Relaxed structures from a DFT study of the reaction O-H* + GaEt3 → O-GaEt2* + C2H6 (first ligand exchange) on hydroxylated monoclinic HfO2(-111), with 2.3 terminal OH and 2.3 bridging OH per nm²

They can include metastable forms and reference structures, such as a clean host or a free molecule. Learned potentials proposed many of the starting structures, and made any amorphous part.

A slab (C4GaH21Hf36O78), relaxed in r2SCAN+rVV10 with the first 45 atoms held:
140
Lattice="11.8704 0 0 -4.9449 11.0328 0 0 0 30" pbc="T T F"
H 5.751 0.775 6.004
H 0.148 4.439 6
H 6.411 8.122 6.001
O 6.536 0.742 6.556
O 0.933 4.409 6.553
O 7.196 8.091 6.554
H 7.313 2.317 6.789
H 1.708 5.995 6.787
H -3.897 9.674 6.787
O 7.827 3.063 7.194
O 2.221 6.74 7.193
O -3.384 10.418 7.194
O 10.59 0.437 7.717
O 4.985 4.115 7.717
O -0.62 7.793 7.717
O 4.18 0.523 7.891
O -1.425 4.201 7.891
O 4.84 7.878 7.891
O 1.743 1.992 8.309
Hf 9.5 2.307 8.263
O 8.008 5.67 8.308
Hf 3.895 5.984 8.263
O 2.403 9.348 8.307
Hf -1.71 9.662 8.263
Hf 6.26 0.164 8.485
O 8.253 0.694 8.528
Hf 3.756 2.563 8.468
Hf 0.655 3.841 8.484
O 2.648 4.372 8.528
Hf -1.849 6.241 8.467
Hf 6.92 7.519 8.484
O -2.957 8.05 8.527
Hf 4.416 9.918 8.467
Hf 0.508 0.409 8.787
Hf 6.774 4.087 8.787
Hf 1.168 7.764 8.787
O 5.817 2.115 9.188
O 0.213 5.793 9.187
O 6.478 9.47 9.187
O -0.555 2.245 9.378
O 5.71 5.923 9.378
O 0.105 9.6 9.378
O 8.502 3.201 9.729
O 2.897 6.879 9.728
O -2.708 10.556 9.728
O 3.702 2.772 10.436
O -1.907 6.443 10.432
O 4.358 10.119 10.435
O 6.617 0.157 10.787
O 1.008 3.822 10.789
O 7.272 7.503 10.785
O 0.205 0.299 10.939
O 6.47 3.973 10.94
O 0.864 7.657 10.939
Hf 5.488 1.978 11.294
Hf -0.112 5.655 11.294
Hf 6.154 9.33 11.294
Hf -0.269 2.274 11.547
Hf 5.995 5.954 11.548
Hf 0.394 9.636 11.55
O 4.223 0.415 11.599
O -1.381 4.089 11.615
O 4.885 7.769 11.62
O 9.618 1.681 11.678
Hf 8.513 3.498 11.748
O 4.021 5.358 11.685
O -1.58 9.036 11.688
Hf 2.904 7.18 11.76
Hf -2.694 10.851 11.757
Hf 8.36 0.11 11.987
Hf 2.755 3.797 11.988
Hf -2.85 7.473 11.983
O 1.772 1.793 12.356
O 8.033 5.47 12.352
O 2.423 9.155 12.36
O 7.229 1.952 12.529
O 1.631 5.63 12.498
O -3.972 9.306 12.501
O -1.061 6.677 12.84
O 5.213 10.362 12.842
O 4.553 2.989 12.858
O -0.284 2.524 13.577
O 5.983 6.209 13.578
O 0.388 9.948 13.575
O 8.808 3.524 13.915
O 3.197 7.2 13.927
O -2.402 10.879 13.932
O 2.424 3.665 14.079
O -3.191 7.328 14.076
O 3.097 11.028 14.089
Hf 1.477 1.676 14.51
Hf 7.736 5.367 14.512
Hf 2.105 9.059 14.547
O -0.008 5.06 14.73
O 6.257 8.745 14.732
O 5.622 1.416 14.85
Hf 7.597 1.942 14.765
Hf 4.492 3.222 14.819
Hf 1.986 5.606 14.801
Hf -1.114 6.882 14.802
Hf -3.613 9.28 14.797
Hf 5.163 10.559 14.804
O 0.243 0.093 15.008
Hf -1.25 3.47 15.036
O 6.518 3.779 15.006
Hf 5.001 7.148 15.035
O 0.895 7.436 14.979
Hf -0.577 10.813 15.084
O 9.659 1.574 15.421
O 4.059 5.245 15.415
O -1.553 8.894 15.371
O 3.26 1.683 15.556
O -2.341 5.335 15.574
O 3.93 9.024 15.566
O 0.421 2.714 16.101
O 6.685 6.396 16.098
O 1.065 10.021 16.066
H 0.936 3.463 16.502
H 7.198 7.147 16.498
O 1.689 5.035 16.732
O 7.964 8.701 16.728
O 7.474 1.434 16.831
H 8.393 1.413 17.127
H 2.468 5.015 17.294
H -3.127 8.662 17.288
H -1.59 10.472 17.343
H 2.382 7.997 17.651
Ga 1.567 10.956 17.665
H 4.648 1.661 17.788
H 3.884 10.019 18.112
C 4.843 0.741 18.348
C -1.344 10.883 18.336
C 2.919 9.884 18.613
H 2.699 0.375 18.66
C 2.566 8.395 18.652
H -1.214 10.002 18.97
H 3.363 7.796 19.105
H 1.657 8.21 19.23
H 5.04 1.061 19.376
H 3.043 10.269 19.63

A slab (C4GaH21Hf36O78), relaxed in r2SCAN+rVV10 with the first 45 atoms held:
140
Lattice="11.8704 0 0 -4.9449 11.0328 0 0 0 30" pbc="T T F"
H 5.751 0.775 6.004
H 0.148 4.439 6
H 6.411 8.122 6.001
O 6.536 0.742 6.556
O 0.933 4.409 6.553
O 7.196 8.091 6.554
H 7.313 2.317 6.789
H 1.708 5.995 6.787
H -3.897 9.674 6.787
O 7.827 3.063 7.194
O 2.221 6.74 7.193
O -3.384 10.418 7.194
O 10.59 0.437 7.717
O 4.985 4.115 7.717
O -0.62 7.793 7.717
O 4.18 0.523 7.891
O -1.425 4.201 7.891
O 4.84 7.878 7.891
O 1.743 1.992 8.309
Hf 9.5 2.307 8.263
O 8.008 5.67 8.308
Hf 3.895 5.984 8.263
O 2.403 9.348 8.307
Hf -1.71 9.662 8.263
Hf 6.26 0.164 8.485
O 8.253 0.694 8.528
Hf 3.756 2.563 8.468
Hf 0.655 3.841 8.484
O 2.648 4.372 8.528
Hf -1.849 6.241 8.467
Hf 6.92 7.519 8.484
O -2.957 8.05 8.527
Hf 4.416 9.918 8.467
Hf 0.508 0.409 8.787
Hf 6.774 4.087 8.787
Hf 1.168 7.764 8.787
O 5.817 2.115 9.188
O 0.213 5.793 9.187
O 6.478 9.47 9.187
O -0.555 2.245 9.378
O 5.71 5.923 9.378
O 0.105 9.6 9.378
O 8.502 3.201 9.729
O 2.897 6.879 9.728
O -2.708 10.556 9.728
O 3.699 2.768 10.433
O -1.907 6.443 10.434
O 4.363 10.128 10.437
O 6.614 0.146 10.79
O 1.008 3.824 10.784
O 7.276 7.513 10.788
O 0.206 0.297 10.941
O 6.469 3.979 10.939
O 0.864 7.654 10.938
Hf 5.493 1.978 11.296
Hf -0.111 5.652 11.293
Hf 6.146 9.334 11.297
Hf -0.269 2.277 11.548
Hf 6 5.959 11.55
Hf 0.39 9.63 11.544
O 4.223 0.413 11.61
O -1.38 4.091 11.617
O 4.882 7.77 11.6
O 9.628 1.68 11.686
O 4.025 5.357 11.685
O -1.593 9.037 11.679
Hf -2.697 10.855 11.748
Hf 8.509 3.502 11.76
Hf 2.91 7.17 11.757
Hf 8.363 0.119 11.991
Hf 2.756 3.796 11.984
Hf -2.85 7.464 11.986
O 1.77 1.795 12.354
O 8.029 5.478 12.356
O 2.43 9.147 12.354
O 7.237 1.953 12.501
O 1.631 5.625 12.5
O -3.981 9.307 12.53
O 4.546 3 12.845
O -1.053 6.682 12.843
O 5.212 10.342 12.865
O -0.278 2.538 13.577
O 5.99 6.262 13.575
O 0.372 9.886 13.573
O 8.806 3.523 13.926
O 3.202 7.188 13.925
O -2.4 10.882 13.913
O 2.424 3.659 14.082
O -3.168 7.348 14.088
O 3.082 11.022 14.08
Hf 1.471 1.69 14.512
Hf 7.716 5.378 14.545
Hf 2.131 9.028 14.5
O 5.595 1.388 14.741
O -0.009 5.069 14.732
Hf 7.593 1.928 14.8
Hf 4.494 3.208 14.808
Hf 1.991 5.605 14.803
Hf -1.105 6.88 14.805
Hf -3.612 9.299 14.757
Hf 5.147 10.573 14.834
O 6.283 8.769 14.86
O 0.254 0.103 14.996
Hf -1.262 3.471 15.036
O 6.501 3.758 14.978
O 0.9 7.449 15.005
Hf -0.591 10.827 15.037
Hf 5.027 7.131 15.084
O 9.666 1.569 15.413
O 4.051 5.234 15.414
O -1.555 8.93 15.42
O 3.907 9.025 15.531
O 3.263 1.66 15.575
O -2.335 5.344 15.577
O 0.421 2.718 16.099
O 6.688 6.334 16.057
O 1.08 10.067 16.097
H 0.932 3.47 16.5
H 1.599 10.816 16.495
O 7.308 1.341 16.731
O 1.69 5.027 16.733
O -3.75 8.807 16.822
H -2.839 8.769 17.139
H 8.103 1.3 17.269
H 2.476 4.987 17.285
H 5.884 10.113 17.3
Ga 7.1 7.324 17.632
H 4.519 7.827 17.564
H -2.547 6.267 18.217
C 5.376 8.162 18.171
C 5.406 9.691 18.196
H 4.409 10.128 18.299
C 8.393 6.402 18.781
H 8.018 5.391 18.969
H 6.021 10.056 19.021
H 5.135 7.786 19.17
H -2.815 8.135 19.939
C 8.658 7.129 20.101
H -2.491 6.597 20.728
H 7.743 7.241 20.687

A slab (C4GaH21Hf36O78), relaxed in r2SCAN+rVV10 with the first 45 atoms held:
140
Lattice="11.8704 0 0 -4.9449 11.0328 0 0 0 30" pbc="T T F"
H 5.751 0.775 6.004
H 0.148 4.439 6
H 6.411 8.122 6.001
O 6.536 0.742 6.556
O 0.933 4.409 6.553
O 7.196 8.091 6.554
H 7.313 2.317 6.789
H 1.708 5.995 6.787
H -3.897 9.674 6.787
O 7.827 3.063 7.194
O 2.221 6.74 7.193
O -3.384 10.418 7.194
O 10.59 0.437 7.717
O 4.985 4.115 7.717
O -0.62 7.793 7.717
O 4.18 0.523 7.891
O -1.425 4.201 7.891
O 4.84 7.878 7.891
O 1.743 1.992 8.309
Hf 9.5 2.307 8.263
O 8.008 5.67 8.308
Hf 3.895 5.984 8.263
O 2.403 9.348 8.307
Hf -1.71 9.662 8.263
Hf 6.26 0.164 8.485
O 8.253 0.694 8.528
Hf 3.756 2.563 8.468
Hf 0.655 3.841 8.484
O 2.648 4.372 8.528
Hf -1.849 6.241 8.467
Hf 6.92 7.519 8.484
O -2.957 8.05 8.527
Hf 4.416 9.918 8.467
Hf 0.508 0.409 8.787
Hf 6.774 4.087 8.787
Hf 1.168 7.764 8.787
O 5.817 2.116 9.188
O 0.213 5.793 9.187
O 6.478 9.47 9.187
O -0.556 2.245 9.378
O 5.71 5.923 9.378
O 0.104 9.6 9.378
O 8.502 3.201 9.728
O 2.897 6.879 9.728
O -2.708 10.556 9.728
O 3.702 2.773 10.438
O -1.906 6.445 10.433
O 4.359 10.12 10.434
O 6.616 0.159 10.787
O 1.009 3.824 10.791
O 7.273 7.501 10.784
O 0.203 0.299 10.938
O 6.472 3.974 10.942
O 0.864 7.656 10.939
Hf 5.486 1.981 11.298
Hf -0.112 5.656 11.296
Hf 6.154 9.33 11.293
Hf -0.27 2.274 11.544
Hf 5.996 5.954 11.549
Hf 0.394 9.636 11.548
O 4.222 0.415 11.596
O -1.382 4.091 11.611
O 4.886 7.768 11.616
O 9.617 1.681 11.678
Hf 8.514 3.499 11.748
O 4.022 5.357 11.685
O -1.58 9.035 11.681
Hf 2.904 7.179 11.759
Hf -2.695 10.848 11.757
Hf 8.36 0.109 11.985
Hf 2.758 3.797 11.991
Hf -2.849 7.474 11.984
O 1.769 1.791 12.354
O 8.035 5.472 12.355
O 2.424 9.155 12.356
O 7.228 1.952 12.532
O 1.632 5.631 12.5
O -3.973 9.302 12.499
O -1.059 6.679 12.845
O 5.214 10.363 12.842
O 4.553 2.988 12.866
O -0.288 2.529 13.573
O 5.985 6.211 13.58
O 0.384 9.939 13.572
O 8.809 3.526 13.914
O 3.199 7.2 13.926
O -2.404 10.866 13.924
O 2.42 3.666 14.081
O -3.181 7.336 14.082
O 3.097 11.026 14.087
Hf 1.471 1.672 14.501
Hf 7.736 5.367 14.513
Hf 2.111 9.056 14.543
O -0.009 5.065 14.738
O 6.256 8.745 14.734
Hf 7.597 1.944 14.758
Hf 4.486 3.219 14.835
Hf 1.986 5.606 14.802
Hf -1.112 6.886 14.809
Hf -3.616 9.282 14.803
Hf 5.161 10.558 14.804
O 5.623 1.413 14.861
O 0.24 0.092 15.007
Hf -1.25 3.471 15.036
O 6.518 3.779 15
Hf 5.001 7.147 15.037
O 0.896 7.436 14.979
Hf -0.577 10.809 15.081
O 9.656 1.575 15.418
O 4.06 5.246 15.413
O -1.555 8.911 15.412
O 3.247 1.669 15.532
O -2.342 5.337 15.574
O 3.931 9.022 15.574
O 0.42 2.712 16.097
O 6.685 6.394 16.1
O 1.078 10.012 16.052
H 0.937 3.459 16.498
H 7.196 7.148 16.5
O 1.696 5.028 16.734
O 7.956 8.703 16.734
O 7.469 1.439 16.825
H 8.383 1.401 17.134
H 5.248 2.742 17.296
H 2.483 4.999 17.284
H -3.124 8.658 17.28
H 3.879 0.46 17.567
Ga 1.507 10.991 17.634
H 2.315 8.024 17.76
C 4.73 0.799 18.177
C 4.76 2.329 18.189
H 3.782 10.047 18.214
H 3.76 2.765 18.275
C 2.797 9.944 18.684
C 2.418 8.463 18.756
H 5.362 2.705 19.019
H 4.484 0.429 19.178
H 3.162 7.875 19.302
H 1.46 8.314 19.262
H 2.89 10.362 19.691

A slab (C4GaH21Hf36O78), relaxed in r2SCAN+rVV10 with the first 45 atoms held:
140
Lattice="11.8704 0 0 -4.9449 11.0328 0 0 0 30" pbc="T T F"
H 5.751 0.775 6.004
H 0.148 4.439 6
H 6.411 8.122 6.001
O 6.536 0.742 6.556
O 0.933 4.409 6.553
O 7.196 8.091 6.554
H 7.313 2.317 6.789
H 1.708 5.995 6.787
H -3.897 9.674 6.787
O 7.827 3.063 7.194
O 2.221 6.74 7.193
O -3.384 10.418 7.194
O 10.59 0.437 7.717
O 4.985 4.115 7.717
O -0.62 7.793 7.717
O 4.18 0.523 7.891
O -1.425 4.201 7.891
O 4.84 7.878 7.891
O 1.743 1.992 8.309
Hf 9.5 2.307 8.263
O 8.008 5.67 8.308
Hf 3.895 5.984 8.263
O 2.403 9.348 8.307
Hf -1.71 9.662 8.263
Hf 6.26 0.164 8.485
O 8.253 0.694 8.528
Hf 3.756 2.563 8.468
Hf 0.655 3.841 8.484
O 2.648 4.372 8.528
Hf -1.849 6.241 8.467
Hf 6.92 7.519 8.484
O -2.957 8.05 8.527
Hf 4.416 9.918 8.467
Hf 0.508 0.409 8.787
Hf 6.774 4.087 8.787
Hf 1.168 7.764 8.787
O 5.817 2.116 9.188
O 0.213 5.793 9.187
O 6.478 9.47 9.187
O -0.556 2.245 9.378
O 5.71 5.923 9.378
O 0.104 9.6 9.378
O 8.502 3.201 9.728
O 2.897 6.879 9.728
O -2.708 10.556 9.728
O 3.697 2.766 10.434
O -1.906 6.442 10.434
O 4.362 10.127 10.435
O 6.612 0.144 10.789
O 1.008 3.824 10.786
O 7.277 7.513 10.787
O 0.206 0.296 10.941
O 6.469 3.978 10.939
O 0.865 7.654 10.939
Hf 5.491 1.978 11.295
Hf -0.111 5.653 11.294
Hf 6.148 9.333 11.294
Hf -0.269 2.277 11.548
Hf 5.999 5.958 11.545
Hf 0.39 9.629 11.547
O 4.223 0.412 11.616
O -1.38 4.091 11.619
O 4.883 7.77 11.599
O 9.627 1.679 11.682
O 4.025 5.358 11.684
O -1.593 9.037 11.677
Hf -2.698 10.853 11.749
Hf 8.509 3.5 11.758
Hf 2.91 7.172 11.757
Hf 8.36 0.119 11.986
Hf 2.755 3.797 11.986
Hf -2.85 7.466 11.986
O 1.77 1.793 12.356
O 8.03 5.477 12.353
O 2.43 9.148 12.357
O 7.236 1.951 12.497
O 1.633 5.628 12.501
O -3.982 9.307 12.531
O 4.545 3.001 12.844
O -1.052 6.685 12.843
O 5.212 10.344 12.858
O -0.28 2.532 13.578
O 5.99 6.263 13.569
O 0.371 9.876 13.578
O 8.805 3.517 13.924
O 3.206 7.197 13.932
O -2.404 10.877 13.917
O 2.422 3.657 14.083
O -3.168 7.35 14.087
O 3.082 11.019 14.078
Hf 1.471 1.688 14.513
Hf 7.717 5.374 14.534
Hf 2.136 9.03 14.508
O 5.594 1.382 14.732
O -0.006 5.068 14.73
Hf 7.591 1.926 14.801
Hf 4.493 3.205 14.807
Hf 1.992 5.606 14.808
Hf -1.103 6.882 14.805
O 6.278 8.768 14.846
Hf -3.617 9.294 14.77
Hf 5.15 10.576 14.819
O 0.251 0.1 15.005
Hf -1.262 3.471 15.035
O 6.5 3.755 14.972
O 0.901 7.45 15.007
Hf -0.593 10.823 15.038
Hf 5.036 7.127 15.079
O 9.664 1.566 15.413
O 4.054 5.229 15.402
O -1.565 8.93 15.434
O 3.263 1.657 15.575
O -2.332 5.342 15.558
O 3.916 9.036 15.556
O 6.69 6.328 16.044
O 0.421 2.719 16.099
O 1.079 10.068 16.1
H 0.931 3.468 16.504
H 1.594 10.815 16.503
O 7.293 1.358 16.733
O 1.687 5.038 16.736
O -3.785 8.789 16.84
H -2.878 8.79 17.171
H 8.071 1.34 17.297
H 2.455 5.027 17.314
H 8.071 4.314 17.642
H 4.82 8.33 17.607
Ga 7.171 7.235 17.662
H 4.534 5.78 18.038
H -2.343 6.382 18.08
C 5.397 7.767 18.354
C 8.27 4.715 18.64
C 8.574 6.216 18.594
C 4.6 6.542 18.824
H 9.097 4.141 19.069
H 3.579 6.799 19.123
H 7.383 4.502 19.241
H 5.525 8.474 19.18
H 8.7 6.605 19.609
H 5.079 6.062 19.68
